Relaxed structures from a DFT study of F at the coincidence interface of W(001) with TiN(001)

They can include metastable forms and reference structures, such as a clean host or a free molecule. Learned potentials proposed many of the starting structures, and made any amorphous part.

A periodic cell (FN36Ti36W70), relaxed in r2SCAN with the first 26 atoms held:
143
Lattice="6.3378 6.3378 0 -6.3378 6.3378 0 -0.3245 -0.1591 23.2528" pbc="T T T"
N -2.118 2.062 18.87
N -2.119 6.201 18.91
Ti 0.068 2.067 19.05
Ti -2.116 4.141 18.964
Ti 2.026 4.206 18.97
Ti -4.272 6.193 19.004
Ti 0.036 6.19 19.003
Ti 2.041 8.398 19.037
Ti 0.068 10.536 18.996
N -4.201 4.13 19.093
N -0.037 4.132 19.072
Ti 4.22 6.175 19.131
N -6.37 6.317 19.1
N 2.133 6.314 19.102
N -4.193 8.297 19.132
N -0.04 8.288 19.119
Ti -2.117 8.389 19.137
N -2.12 10.441 19.359
W -0.519 0.673 21.23
W -3.765 3.986 21.232
W -0.496 3.985 21.228
W 2.596 7.008 21.234
W -3.68 7.329 21.275
W -0.574 7.338 21.261
W 2.849 3.907 21.353
W -0.785 10.265 21.368
W -0.254 0.975 1.136
W -3.417 4.134 1.127
W -0.268 4.133 1.122
W -3.436 7.287 1.143
W -0.248 7.286 1.144
W 2.905 7.312 1.134
W 2.896 4.137 1.155
W -0.245 10.476 1.16
W 1.305 2.547 2.711
W -1.858 2.551 2.69
W -5.025 5.718 2.714
W -1.858 5.711 2.693
W 1.309 5.717 2.711
W 4.479 5.725 2.729
W -1.859 8.883 2.744
W 1.317 8.885 2.713
W -0.291 0.964 4.301
W -3.46 4.132 4.3
W -0.289 4.132 4.296
W 2.879 4.132 4.298
W -3.46 7.3 4.303
W -0.29 7.3 4.303
W 2.879 7.302 4.301
W -0.292 10.471 4.3
W -1.891 2.545 5.862
W 1.284 2.544 5.885
W -5.067 5.718 5.889
W -1.891 5.719 5.862
W 1.284 5.72 5.884
W 4.446 5.717 5.901
W -1.891 8.885 5.906
W 1.271 8.884 5.888
W -0.3 4.132 7.447
W 2.85 4.131 7.443
W -0.323 10.468 7.445
W -0.324 0.971 7.47
W -3.511 4.132 7.458
W -3.492 7.29 7.47
W -0.323 7.293 7.47
W 2.845 7.311 7.47
W -1.92 2.578 9.008
W -1.922 5.685 9.008
W 1.251 2.556 9.089
W -5.102 5.695 9.1
W 1.251 5.706 9.088
W 4.41 5.732 9.075
W -1.928 8.867 9.078
W 1.238 8.906 9.099
F -1.859 4.132 10.371
W 2.76 4.131 10.539
W -0.347 10.468 10.53
W -0.406 1.134 10.571
W -0.404 7.127 10.57
W -3.488 7.163 10.577
W 2.853 7.435 10.577
N -0.017 1.973 12.565
Ti -4.122 4.131 12.637
N 2.173 4.131 12.625
N -4.099 6.294 12.579
N -0.017 6.293 12.568
N 2.24 8.309 12.577
N 0.042 10.469 12.646
Ti -2.056 2.071 12.739
Ti -0.013 4.133 12.653
Ti -6.194 6.163 12.737
Ti -2.055 6.196 12.743
Ti 2.058 6.167 12.714
Ti -4.28 8.434 12.712
Ti 0.145 8.435 12.734
N -2.073 4.132 12.776
N 4.263 6.219 12.794
N -2.076 8.383 12.806
Ti -2.051 10.468 12.805
Ti 0.021 2.005 14.74
N -4.19 4.133 14.74
N 0.028 4.132 14.733
Ti 2.162 8.343 14.747
N -2.081 2.02 14.799
Ti -2.088 4.133 14.827
Ti 2.143 4.132 14.803
N -6.303 6.245 14.827
N -2.082 6.243 14.805
N 2.137 6.244 14.819
Ti -4.175 6.259 14.756
Ti 0.019 6.261 14.751
Ti 4.248 6.264 14.772
Ti -2.091 8.339 14.78
N -4.203 8.36 14.823
N 0.035 8.36 14.829
Ti 0.037 10.468 14.81
N -2.083 10.47 14.867
N 0.024 2.02 16.913
Ti -4.212 4.12 16.899
N -2.102 4.132 16.906
Ti 0.007 4.118 16.883
N 2.128 4.132 16.915
N -4.215 6.249 16.902
N 0.014 6.249 16.901
Ti -2.103 6.308 16.949
N 2.113 8.357 16.911
N 0.009 10.469 16.928
Ti -2.098 1.972 16.96
N 4.236 6.225 16.966
Ti -6.347 6.273 16.957
Ti 2.146 6.274 16.954
Ti -4.188 8.354 16.977
N -2.102 8.378 16.979
Ti -0.018 8.352 16.974
Ti -2.1 10.46 17.006
W -2.15 2.383 22.725
W -2.149 5.563 22.729
W 1.001 2.392 22.767
W -5.308 5.549 22.758
W 1.006 5.553 22.752
W 4.184 5.588 22.845
W 1.036 8.735 22.771
W -2.149 8.703 22.907

A periodic cell (FN36Ti36W70), relaxed in r2SCAN with the first 26 atoms held:
143
Lattice="6.3378 6.3378 0 -6.3378 6.3378 0 -0.3245 -0.1591 23.2528" pbc="T T T"
N -2.118 2.062 18.87
N -2.119 6.201 18.91
Ti 0.068 2.067 19.05
Ti -2.116 4.141 18.964
Ti 2.026 4.206 18.97
Ti -4.272 6.193 19.004
Ti 0.036 6.19 19.003
Ti 2.041 8.398 19.037
Ti 0.068 10.536 18.996
N -4.201 4.13 19.093
N -0.037 4.132 19.072
Ti 4.22 6.175 19.131
N -6.37 6.317 19.1
N 2.133 6.314 19.102
N -4.193 8.297 19.132
N -0.04 8.288 19.119
Ti -2.117 8.389 19.137
N -2.12 10.441 19.359
W -0.519 0.673 21.23
W -3.765 3.986 21.232
W -0.496 3.985 21.228
W 2.596 7.008 21.234
W -3.68 7.329 21.275
W -0.574 7.338 21.261
W 2.849 3.907 21.353
W -0.785 10.265 21.368
W -0.245 0.963 1.136
W -3.408 4.123 1.127
W -0.258 4.122 1.122
W -3.427 7.276 1.143
W -0.238 7.275 1.143
W 2.914 7.302 1.135
W 2.906 4.126 1.155
W -0.236 10.464 1.16
W -1.845 2.537 2.687
W 1.319 2.531 2.711
W -5.012 5.703 2.714
W -1.845 5.695 2.693
W 1.322 5.702 2.708
W 4.493 5.709 2.729
W -1.846 8.867 2.745
W 1.329 8.87 2.715
W -0.273 0.945 4.3
W -3.445 4.114 4.302
W -0.271 4.114 4.294
W 2.899 4.112 4.296
W -3.443 7.279 4.303
W -0.272 7.281 4.304
W 2.896 7.284 4.303
W -0.274 10.451 4.3
W -1.869 2.527 5.848
W 1.307 2.519 5.881
W -5.044 5.69 5.893
W -1.872 5.695 5.857
W 1.303 5.692 5.873
W 4.47 5.694 5.9
W -1.868 8.859 5.908
W 1.296 8.861 5.893
W -0.278 4.094 7.445
W 2.882 4.105 7.438
W -0.296 10.439 7.449
W -0.301 0.945 7.474
W -3.469 4.109 7.482
W -3.472 7.264 7.468
W -0.301 7.257 7.475
W 2.876 7.29 7.478
W -1.906 2.526 8.978
W -1.899 5.638 8.975
W 1.33 5.686 9.039
W 1.282 2.527 9.079
W -5.075 5.666 9.105
W 4.445 5.698 9.083
W -1.894 8.827 9.092
W 1.253 8.881 9.119
W 2.797 4.099 10.53
W -0.328 10.444 10.536
W -0.393 1.142 10.565
W -3.48 7.134 10.574
W -0.369 7.065 10.567
W 2.874 7.43 10.582
F -0.77 4.781 10.691
N -0.019 1.982 12.561
Ti -4.13 4.143 12.598
Ti -0.034 4.142 12.619
N 2.164 4.141 12.607
N -4.108 6.309 12.587
N -0.014 6.316 12.621
N 2.229 8.317 12.581
N 0.033 10.481 12.649
Ti -2.06 2.095 12.719
Ti -6.204 6.174 12.741
Ti 2.059 6.17 12.726
Ti -4.283 8.446 12.701
Ti 0.121 8.443 12.714
N -2.101 4.144 12.752
Ti -2.065 6.223 12.758
N 4.25 6.231 12.791
N -2.079 8.408 12.846
Ti -2.057 10.48 12.811
Ti 0.011 2.022 14.738
N -4.198 4.143 14.732
N 0.015 4.143 14.729
Ti 2.158 8.354 14.742
N -2.087 2.031 14.794
Ti -2.101 4.132 14.815
Ti 2.126 4.137 14.795
N -6.31 6.254 14.827
Ti -4.182 6.27 14.757
N -2.091 6.252 14.809
Ti 0.017 6.28 14.778
N 2.131 6.253 14.82
Ti 4.243 6.281 14.771
N -4.213 8.369 14.821
Ti -2.104 8.354 14.795
N 0.029 8.37 14.831
Ti 0.037 10.467 14.807
N -2.09 10.483 14.87
N 0.019 2.025 16.911
Ti -4.216 4.124 16.906
N -2.107 4.136 16.902
Ti -0.001 4.124 16.878
N 2.122 4.137 16.915
N -4.22 6.253 16.903
Ti -2.107 6.307 16.948
N 0.011 6.253 16.908
N 2.11 8.364 16.909
N 0.006 10.475 16.93
Ti -2.101 1.98 16.959
N 4.234 6.231 16.965
Ti -6.351 6.278 16.953
Ti 2.146 6.279 16.951
Ti -4.194 8.358 16.981
N -2.106 8.382 16.984
Ti -0.022 8.357 16.978
Ti -2.104 10.467 17.006
W -2.145 2.378 22.724
W -2.144 5.557 22.728
W 1.006 2.387 22.768
W -5.304 5.544 22.758
W 1.012 5.546 22.751
W 4.189 5.583 22.846
W 1.041 8.728 22.771
W -2.144 8.698 22.907

A periodic cell (N36Ti36W71), relaxed in r2SCAN with the first 26 atoms held:
143
Lattice="6.3378 6.3378 0 -6.3378 6.3378 0 -0.3245 -0.1591 23.2528" pbc="T T T"
N -2.118 2.062 18.87
N -2.119 6.201 18.91
Ti 0.068 2.067 19.05
Ti -2.116 4.141 18.964
Ti 2.026 4.206 18.97
Ti -4.272 6.193 19.004
Ti 0.036 6.19 19.003
Ti 2.041 8.398 19.037
Ti 0.068 10.536 18.996
N -4.201 4.13 19.093
N -0.037 4.132 19.072
Ti 4.22 6.175 19.131
N -6.37 6.317 19.1
N 2.133 6.314 19.102
N -4.193 8.297 19.132
N -0.04 8.288 19.119
Ti -2.117 8.389 19.137
N -2.12 10.441 19.359
W -0.519 0.673 21.23
W -3.765 3.986 21.232
W -0.496 3.985 21.228
W 2.596 7.008 21.234
W -3.68 7.329 21.275
W -0.574 7.338 21.261
W 2.849 3.907 21.353
W -0.785 10.265 21.368
W -0.218 0.974 1.13
W -3.381 4.135 1.12
W -0.232 4.134 1.121
W -3.4 7.287 1.141
W -0.211 7.288 1.136
W 2.942 7.314 1.132
W 2.933 4.138 1.153
W -0.209 10.476 1.155
W 1.357 2.547 2.704
W -1.806 2.553 2.683
W -4.973 5.718 2.708
W -1.807 5.712 2.687
W 1.361 5.719 2.703
W 4.531 5.727 2.723
W -1.807 8.884 2.739
W 1.369 8.887 2.707
W -0.222 0.964 4.287
W -3.39 4.133 4.284
W -0.219 4.134 4.291
W 2.949 4.133 4.294
W -3.392 7.3 4.298
W -0.22 7.304 4.29
W 2.947 7.305 4.296
W -0.221 10.472 4.296
W -1.804 2.547 5.854
W 1.368 2.546 5.87
W -4.979 5.718 5.885
W -1.804 5.72 5.853
W 1.368 5.721 5.869
W 4.529 5.717 5.897
W -1.809 8.888 5.902
W 1.359 8.887 5.884
W -0.218 0.962 7.443
W -3.387 4.134 7.436
W -0.204 4.134 7.449
W 2.949 4.134 7.447
W -0.217 7.304 7.444
W -0.23 10.469 7.443
W -3.395 7.3 7.468
W 2.943 7.306 7.469
W -1.779 2.57 8.995
W -1.781 5.698 8.993
W 1.35 2.557 9.066
W -4.99 5.695 9.077
W 1.35 5.71 9.065
W 4.52 5.73 9.091
W -1.818 8.873 9.094
W 1.349 8.912 9.078
W -3.065 4.134 10.548
W 2.834 4.134 10.545
W -0.224 10.471 10.535
W -0.281 1.162 10.557
W -0.282 7.101 10.558
W -3.441 7.159 10.572
W 2.9 7.444 10.573
N -2.182 4.132 12.525
N -0.044 1.971 12.559
Ti -0.027 4.132 12.567
N 2.144 4.131 12.602
N -0.044 6.293 12.562
Ti -2.1 2.06 12.677
Ti -2.101 6.206 12.682
Ti 2.032 6.179 12.692
N -4.189 6.314 12.678
N 2.148 8.29 12.677
Ti -4.306 8.422 12.69
N -0.017 10.469 12.694
Ti -4.31 4.132 12.794
Ti -6.305 6.176 12.797
N 4.237 6.21 12.829
N -2.099 8.391 12.839
Ti 0.035 8.424 12.793
Ti -2.067 10.468 12.814
Ti -0.012 2.017 14.733
Ti -2.132 4.132 14.718
N -0.013 4.133 14.685
Ti -0.014 6.248 14.744
N -2.113 2.032 14.783
N -4.228 4.133 14.82
Ti 2.108 4.132 14.799
N -2.114 6.233 14.788
N 2.095 6.237 14.821
Ti -4.193 6.282 14.792
Ti 4.188 6.285 14.79
Ti -2.15 8.321 14.797
Ti 2.144 8.322 14.784
N -4.244 8.367 14.825
N -6.344 6.254 14.851
N -0.006 8.351 14.852
N -2.123 10.47 14.88
Ti -0.014 10.469 14.863
N 0.006 2.028 16.908
Ti -4.214 4.12 16.904
N -2.114 4.133 16.875
Ti -0.022 4.12 16.872
N 2.103 4.133 16.915
N -0.004 6.242 16.896
N -4.231 6.251 16.916
N 2.097 8.357 16.924
Ti -2.108 1.986 16.962
N 4.221 6.227 16.972
Ti -6.372 6.282 16.96
Ti -2.114 6.293 16.951
Ti 2.131 6.269 16.967
Ti -0.042 8.343 16.976
Ti -4.203 8.36 16.988
N -2.119 8.376 16.984
Ti -2.124 10.461 17.016
N -0.009 10.47 16.952
W -2.13 2.384 22.721
W -2.128 5.564 22.725
W 1.027 5.551 22.749
W 1.02 2.394 22.765
W -5.288 5.551 22.754
W 4.203 5.589 22.841
W 1.055 8.734 22.767
W -2.132 8.703 22.904

A slab (N36Ti36W71), relaxed in r2SCAN with the first 26 atoms held:
143
Lattice="6.3378 6.3378 0 -6.3378 6.3378 0 0 0 34.14" pbc="T T F"
N 4.22 8.399 12.741
Ti -2.116 4.141 12.835
Ti 2.026 4.206 12.84
N -2.118 6.2 12.781
Ti 0.069 2.067 12.921
N -0.036 4.132 12.942
Ti -4.272 6.193 12.874
Ti 0.036 6.19 12.873
Ti 2.041 8.398 12.907
Ti 0.068 10.536 12.866
Ti 4.22 6.175 13.001
N 2.133 6.314 12.973
N 6.305 6.316 12.971
N -4.193 8.297 13.003
N -0.039 8.288 12.989
Ti -2.116 8.388 13.007
N 2.137 10.467 12.963
N -2.119 10.441 13.229
W -0.519 0.673 15.1
W -3.765 3.986 15.102
W -0.496 3.985 15.098
W 2.596 7.008 15.104
W -3.679 7.329 15.145
W -0.574 7.338 15.132
W 2.849 3.907 15.223
W -0.784 10.265 15.238
N -0.006 2.019 6.5
N -2.118 4.13 6.495
N 2.115 4.129 6.529
N -4.228 6.248 6.506
N -0.008 6.249 6.504
N 4.22 6.245 6.501
N -2.117 8.357 6.508
N 2.109 8.357 6.502
N -0.013 10.467 6.529
Ti 4.22 8.357 6.645
Ti -0.006 4.13 6.668
Ti -2.119 6.247 6.652
Ti 2.112 6.244 6.678
Ti -4.228 8.356 6.68
Ti -0.007 8.356 6.681
Ti -2.116 10.469 6.691
Ti 2.108 10.469 6.669
Ti -0.009 12.583 6.679
N -2.118 6.246 8.645
N 4.22 8.356 8.639
Ti 0.002 2.018 8.665
Ti -2.119 4.135 8.656
N -0.006 4.13 8.655
Ti 2.105 4.137 8.713
Ti -4.238 6.242 8.677
Ti 0.004 6.241 8.674
N 2.113 6.247 8.68
Ti 4.22 6.242 8.66
N -4.227 8.359 8.685
Ti -2.118 8.358 8.667
N -0.009 8.359 8.685
Ti 2.101 8.357 8.668
N -2.117 10.47 8.699
Ti -0.002 10.474 8.714
N 2.107 10.468 8.659
N -0.01 12.584 8.683
Ti -0.018 4.121 10.746
N 0.006 2.024 10.804
N -2.119 4.132 10.767
N 2.114 4.133 10.808
N -4.233 6.245 10.794
N -0.003 6.246 10.791
N 4.22 6.23 10.835
Ti -2.118 6.289 10.802
Ti 2.136 6.277 10.796
Ti -4.197 8.348 10.82
Ti -0.04 8.347 10.816
Ti 4.223 8.325 10.818
N -2.118 8.374 10.847
N 2.097 8.361 10.804
Ti -2.115 10.46 10.843
N -0.012 10.47 10.819
Ti 2.116 10.461 10.755
Ti -0.033 12.614 10.8
W -2.131 2.387 16.593
W 1.019 2.397 16.637
W -5.287 5.555 16.623
W -2.129 5.566 16.6
W 1.024 5.554 16.62
W 1.055 8.736 16.638
W 4.203 5.593 16.712
W -2.13 8.707 16.779
W -3.707 3.979 18.247
W -0.558 3.978 18.248
W -0.543 0.818 18.257
W 2.607 3.983 18.278
W -3.725 7.131 18.267
W -0.537 7.132 18.262
W 2.616 7.157 18.261
W -0.534 10.321 18.284
W -2.133 2.398 19.812
W 1.03 2.393 19.832
W -5.298 5.563 19.831
W -2.132 5.557 19.819
W 1.036 5.565 19.833
W 4.207 5.571 19.848
W 1.043 8.732 19.832
W -2.131 8.731 19.865
W -0.549 0.811 21.416
W -3.716 3.978 21.414
W -0.548 3.98 21.422
W 2.621 3.979 21.418
W -3.716 7.148 21.42
W -0.547 7.147 21.412
W 2.621 7.15 21.426
W -0.546 10.319 21.423
W -2.13 2.397 22.988
W 1.032 2.399 23
W -5.299 5.566 23.001
W -2.128 5.56 22.997
W 1.032 5.56 23.007
W 4.202 5.565 23.008
W -2.134 8.732 23.014
W 1.037 8.729 23.002
W -0.553 0.824 24.573
W -3.705 3.975 24.573
W -0.541 3.986 24.614
W 2.599 3.969 24.557
W -0.558 7.128 24.555
W 2.62 7.147 24.598
W -3.697 7.166 24.575
W -0.548 10.318 24.572
W -2.112 2.418 26.148
W -5.271 5.596 26.146
W 1.053 2.398 26.2
W 4.171 5.524 26.171
W -2.127 5.582 26.197
W 1.028 5.557 26.219
W -2.134 8.736 26.215
W 0.997 8.702 26.166
W 2.605 3.954 27.573
W 5.629 6.961 27.629
W -0.574 7.146 27.571
W -3.689 7.163 27.585
W 2.812 7.344 27.645
W 2.43 10.161 27.63
W -0.336 10.522 27.641

A slab (N36Ti36W70), relaxed in r2SCAN with the first 26 atoms held:
142
Lattice="6.3378 6.3378 0 -6.3378 6.3378 0 0 0 34.14" pbc="T T F"
N 4.22 8.399 12.741
Ti -2.116 4.141 12.835
Ti 2.026 4.206 12.84
N -2.118 6.2 12.781
Ti 0.069 2.067 12.921
N -0.036 4.132 12.942
Ti -4.272 6.193 12.874
Ti 0.036 6.19 12.873
Ti 2.041 8.398 12.907
Ti 0.068 10.536 12.866
Ti 4.22 6.175 13.001
N 2.133 6.314 12.973
N 6.305 6.316 12.971
N -4.193 8.297 13.003
N -0.039 8.288 12.989
Ti -2.116 8.388 13.007
N 2.137 10.467 12.963
N -2.119 10.441 13.229
W -0.519 0.673 15.1
W -3.765 3.986 15.102
W -0.496 3.985 15.098
W 2.596 7.008 15.104
W -3.679 7.329 15.145
W -0.574 7.338 15.132
W 2.849 3.907 15.223
W -0.784 10.265 15.238
N -0.005 2.02 6.5
N -2.117 4.131 6.495
N 2.116 4.129 6.529
N -4.227 6.248 6.506
N -0.007 6.249 6.504
N 4.221 6.245 6.501
N -2.117 8.357 6.508
N 2.11 8.357 6.502
N -0.011 10.468 6.53
Ti 4.222 8.358 6.644
Ti -0.004 4.131 6.667
Ti -2.117 6.246 6.653
Ti 2.114 6.245 6.678
Ti -4.226 8.357 6.68
Ti -0.007 8.357 6.68
Ti -2.116 10.47 6.69
Ti 2.11 10.47 6.669
Ti -0.008 12.583 6.679
N -2.117 6.247 8.645
N 4.222 8.356 8.639
Ti 0.003 2.018 8.665
Ti -2.117 4.134 8.657
N -0.004 4.13 8.655
Ti 2.106 4.137 8.712
Ti -4.237 6.242 8.677
Ti 0.004 6.242 8.674
N 2.114 6.248 8.68
Ti 4.222 6.243 8.66
N -4.226 8.36 8.685
Ti -2.117 8.359 8.667
N -0.007 8.36 8.685
Ti 2.102 8.357 8.668
N -2.116 10.471 8.699
Ti -0.001 10.474 8.713
N 2.109 10.469 8.658
N -0.009 12.585 8.683
Ti -0.018 4.122 10.747
N 0.007 2.024 10.804
N -2.119 4.133 10.768
N 2.114 4.133 10.808
N -4.233 6.246 10.794
N -0.002 6.246 10.79
N 4.22 6.23 10.835
Ti -2.118 6.289 10.802
Ti 2.136 6.277 10.796
Ti -4.197 8.348 10.82
Ti -0.04 8.347 10.816
Ti 4.225 8.325 10.817
N -2.118 8.374 10.848
N 2.098 8.361 10.803
Ti -2.115 10.46 10.844
N -0.011 10.47 10.82
Ti 2.117 10.46 10.755
Ti -0.033 12.614 10.8
W -2.135 2.382 16.596
W 1.015 2.392 16.637
W -5.291 5.55 16.625
W 1.02 5.55 16.62
W -2.133 5.562 16.601
W 1.052 8.732 16.639
W 4.199 5.588 16.713
W -2.134 8.703 16.778
W -3.712 3.971 18.246
W -0.565 3.97 18.248
W -0.55 0.812 18.256
W 2.599 3.975 18.279
W -3.731 7.123 18.271
W -0.544 7.123 18.262
W 2.61 7.149 18.263
W -0.54 10.313 18.285
W -2.141 2.388 19.816
W 1.021 2.382 19.833
W -2.141 5.547 19.821
W -5.306 5.553 19.833
W 1.025 5.553 19.832
W 4.196 5.561 19.849
W 1.035 8.72 19.834
W -2.142 8.718 19.865
W -0.558 0.798 21.413
W -3.727 3.966 21.411
W -0.56 3.966 21.418
W 2.609 3.966 21.42
W -3.73 7.132 21.429
W -0.557 7.133 21.415
W 2.61 7.137 21.426
W -0.559 10.304 21.428
W -2.143 2.382 22.997
W 1.022 2.382 23.001
W -5.316 5.546 23.001
W -2.143 5.547 22.998
W 1.022 5.547 23.001
W 4.193 5.547 23.006
W -2.144 8.719 23.012
W 1.022 8.718 23
W -0.562 0.794 24.555
W -3.73 3.963 24.555
W -0.56 3.965 24.589
W 2.608 3.962 24.556
W -3.732 7.13 24.602
W -0.562 7.131 24.556
W 2.607 7.133 24.601
W -0.566 10.298 24.593
W -2.136 2.389 26.186
W 1.016 2.386 26.189
W -5.326 5.536 26.185
W -2.138 5.54 26.188
W 1.015 5.538 26.189
W 4.194 5.54 26.19
W -2.142 8.722 26.195
W 1.014 8.722 26.186
W -0.561 0.796 27.533
W -3.723 3.961 27.535
W 2.606 3.964 27.537
W -0.557 7.128 27.535
W -3.756 7.103 27.569
W 2.612 7.157 27.57

A slab (FN36Ti36W71), relaxed in r2SCAN with the first 26 atoms held:
144
Lattice="6.3378 6.3378 0 -6.3378 6.3378 0 0 0 34.14" pbc="T T F"
N 4.22 8.4 12.74
Ti -2.116 4.141 12.835
Ti 2.026 4.206 12.84
N -2.119 6.201 12.781
Ti 0.068 2.067 12.921
N -0.037 4.132 12.942
Ti -4.272 6.193 12.874
Ti 0.036 6.19 12.873
Ti 2.041 8.398 12.907
Ti 0.068 10.536 12.866
Ti 4.22 6.175 13.001
N 2.133 6.314 12.973
N 6.306 6.317 12.971
N -4.193 8.297 13.003
N -0.04 8.288 12.989
Ti -2.117 8.389 13.007
N 2.137 10.468 12.963
N -2.12 10.441 13.229
W -0.519 0.673 15.1
W -3.765 3.986 15.102
W -0.496 3.985 15.098
W 2.596 7.008 15.104
W -3.68 7.329 15.145
W -0.574 7.338 15.132
W 2.849 3.907 15.223
W -0.785 10.265 15.238
N -0.006 2.019 6.5
N -2.118 4.13 6.495
N 2.115 4.129 6.529
N -4.228 6.247 6.506
N -0.008 6.248 6.504
N 4.22 6.244 6.501
N -2.118 8.357 6.508
N 2.108 8.357 6.502
N -0.012 10.467 6.53
Ti 4.22 8.357 6.645
Ti -0.005 4.13 6.667
Ti -2.119 6.245 6.652
Ti 2.111 6.245 6.678
Ti -4.227 8.355 6.68
Ti -0.009 8.357 6.681
Ti -2.118 10.47 6.69
Ti 2.108 10.469 6.669
Ti -0.009 12.583 6.679
N -2.118 6.246 8.645
N 4.22 8.356 8.639
Ti 0.002 2.018 8.665
Ti -2.118 4.134 8.656
N -0.006 4.129 8.655
Ti 2.105 4.136 8.712
Ti -4.238 6.241 8.677
Ti 0.003 6.241 8.674
N 2.113 6.247 8.68
Ti 4.22 6.242 8.66
N -4.227 8.359 8.685
Ti -2.118 8.358 8.667
N -0.009 8.359 8.684
Ti 2.101 8.357 8.668
N -2.117 10.47 8.699
Ti -0.003 10.474 8.714
N 2.108 10.468 8.659
N -0.01 12.584 8.683
Ti -0.018 4.121 10.746
N 0.006 2.023 10.804
N -2.119 4.133 10.767
N 2.114 4.133 10.808
N -4.233 6.245 10.794
N -0.003 6.246 10.791
N 4.22 6.23 10.835
Ti -2.118 6.288 10.802
Ti 2.136 6.277 10.795
Ti -4.198 8.348 10.819
Ti -0.041 8.347 10.816
Ti 4.224 8.325 10.817
N -2.118 8.374 10.847
N 2.097 8.361 10.803
Ti -2.116 10.46 10.844
N -0.012 10.47 10.82
Ti 2.116 10.46 10.755
Ti -0.033 12.614 10.8
W -2.131 2.386 16.593
W 1.018 2.396 16.637
W -5.288 5.554 16.622
W -2.13 5.565 16.598
W 1.024 5.553 16.62
W 1.054 8.736 16.636
W 4.202 5.591 16.713
W -2.131 8.706 16.779
W -3.709 3.978 18.246
W -0.56 3.977 18.246
W -0.545 0.817 18.255
W 2.605 3.981 18.277
W -3.728 7.129 18.268
W -0.539 7.131 18.262
W 2.614 7.156 18.259
W -0.537 10.32 18.284
W -2.136 2.397 19.81
W 1.028 2.39 19.833
W -5.302 5.561 19.829
W -2.136 5.556 19.815
W 1.032 5.563 19.831
W 1.04 8.731 19.829
W 4.203 5.569 19.85
W -2.135 8.729 19.866
W -0.553 0.809 21.409
W -3.72 3.978 21.412
W -0.549 3.978 21.419
W 2.616 3.978 21.421
W -3.722 7.145 21.425
W -0.552 7.147 21.413
W 2.617 7.149 21.423
W -0.552 10.316 21.425
W -2.131 2.393 22.986
W 1.03 2.396 23.007
W -5.309 5.564 22.995
W -2.132 5.562 22.985
W 1.029 5.56 23.006
W 4.193 5.562 23.018
W -2.144 8.732 23.023
W 1.03 8.729 22.994
W -0.56 0.819 24.545
W -0.559 7.137 24.546
W -3.716 3.979 24.565
W -0.527 3.978 24.599
W 2.592 3.979 24.574
W 2.625 7.136 24.596
W -3.714 7.157 24.596
W -0.567 10.316 24.579
W -2.101 2.409 26.142
W -2.103 5.549 26.141
W -5.322 5.592 26.14
W 1.02 8.702 26.138
W 1.023 2.391 26.213
W 4.164 5.544 26.22
W 1.023 5.566 26.21
W -2.176 8.752 26.219
W -0.654 0.724 27.59
W -3.905 3.982 27.643
W -3.566 6.862 27.644
W -0.658 7.242 27.591
W 2.769 7.431 27.641
W -0.249 10.307 27.637
W 2.538 3.981 27.671
F 2.487 3.981 29.557
